Relaxed point defects in CsLaC2O6 (C2/c)

Each is one defect in a periodic cell, named by the atoms that it adds and removes. Nearby atoms may have rearranged, and its site needn't be the most stable one. Unless it was free, the lattice is the bulk crystal's, which may come from another functional.

One interstitial He atom (C4Cs2HeLa2O12), relaxed in r2SCAN with the lattice free:
21
Lattice="-4.5798 -4.9312 0.039 -4.5902 4.9419 -0.0798 -6.3589 0.0926 -7.1218" pbc="T T T"
He -11.897 3.575 -6.915
O -10.366 -1.062 -6.411
O -13.653 -0.29 -6.226
La -11.687 1.046 -5.385
Cs -7.078 1.176 -5.369
C -9.632 -1.161 -5.336
O -9.984 2.818 -5.336
C -9.133 3.76 -5.334
O -8.876 -2.166 -5.136
O -9.733 -0.21 -4.477
O -8.245 3.86 -4.375
O -7.239 -3.726 -2.819
O -5.757 0.362 -2.739
Cs -8.377 -1.022 -1.934
O -6.754 2.17 -1.882
C -6.369 -3.658 -1.848
O -5.519 -2.715 -1.788
La -3.831 -0.949 -1.798
C -5.9 1.23 -1.805
O -1.853 0.359 -0.99
O -5.117 1.105 -0.765
